Relaxed point defects in CsGdZnSe3 (Cmcm)

Each is one defect in a periodic cell, named by the atoms that it adds and removes. Nearby atoms may have rearranged, and its site needn't be the most stable one. Unless it was free, the lattice is the bulk crystal's, which may come from another functional.

One Zn vacancy (Cs12Gd12Se36Zn11), relaxed in r2SCAN+rVV10:
71
Lattice="0 0 10.9981 -10.3966 -7.8858 0 4.1586 -15.7716 0" pbc="T T T"
Gd -6.238 -23.613 0.001
Gd 0.018 -15.742 0.002
Gd -6.242 -7.857 0.002
Gd -2.084 -7.867 0
Gd -4.117 -15.862 0.131
Gd 2.033 -7.965 0.134
Se -4.152 -21.73 0.662
Se -2.104 -13.896 0.665
Se 2.085 -13.834 0.656
Se -4.151 -5.978 0.654
Se 0.011 -5.991 0.666
Se -6.243 -14.157 1.541
Cs -6.239 -19.477 2.75
Se -3.886 -16.822 2.749
Se 0.082 -16.594 2.749
Zn -2.052 -15.188 2.749
Zn 2.097 -15.071 2.749
Cs -8.408 -11.588 2.75
Cs -4.093 -11.6 2.749
Se 1.793 -8.93 2.749
Se -6.252 -8.706 2.749
Se -2.136 -8.705 2.749
Zn -0.026 -7.275 2.749
Zn -8.32 -7.196 2.749
Zn -4.168 -7.222 2.749
Cs -2.063 -3.787 2.748
Se 0.001 -0.795 2.749
Cs -1.971 -19.629 2.752
Cs -0.099 -11.766 2.751
Se -6.243 -14.157 3.959
Se -4.152 -21.731 4.838
Se -2.105 -13.897 4.834
Se 2.085 -13.835 4.843
Se -4.151 -5.979 4.846
Se 0.012 -5.991 4.832
Gd -4.116 -15.864 5.367
Gd 2.033 -7.966 5.364
Gd -6.238 -23.614 5.497
Gd 0.018 -15.743 5.496
Gd -6.242 -7.857 5.497
Gd -2.083 -7.867 5.498
Se -6.245 -17.628 6.155
Se -2.058 -17.648 6.183
Se -8.321 -9.754 6.165
Se -4.165 -9.764 6.167
Se -0.013 -9.767 6.183
Se -2.067 -1.865 6.167
Se -6.231 -22.776 8.248
Cs -4.159 -19.828 8.25
Zn -6.242 -16.381 8.248
Zn -2.106 -16.365 8.248
Zn 2.083 -16.39 8.249
Se -8.279 -14.898 8.248
Se -4.203 -14.902 8.248
Se 0.005 -14.894 8.248
Cs -2.079 -11.979 8.248
Cs -6.243 -11.882 8.247
Cs 2.088 -11.948 8.249
Zn -8.323 -8.501 8.249
Zn -4.154 -8.508 8.248
Zn 0.032 -8.486 8.248
Se -6.237 -7.015 8.249
Se -2.081 -7.018 8.248
Cs -4.149 -4.067 8.248
Cs -0.006 -4.084 8.249
Se -6.244 -17.626 10.341
Se -2.059 -17.647 10.313
Se -8.322 -9.754 10.331
Se -4.165 -9.764 10.329
Se -0.013 -9.766 10.314
Se -2.067 -1.865 10.33
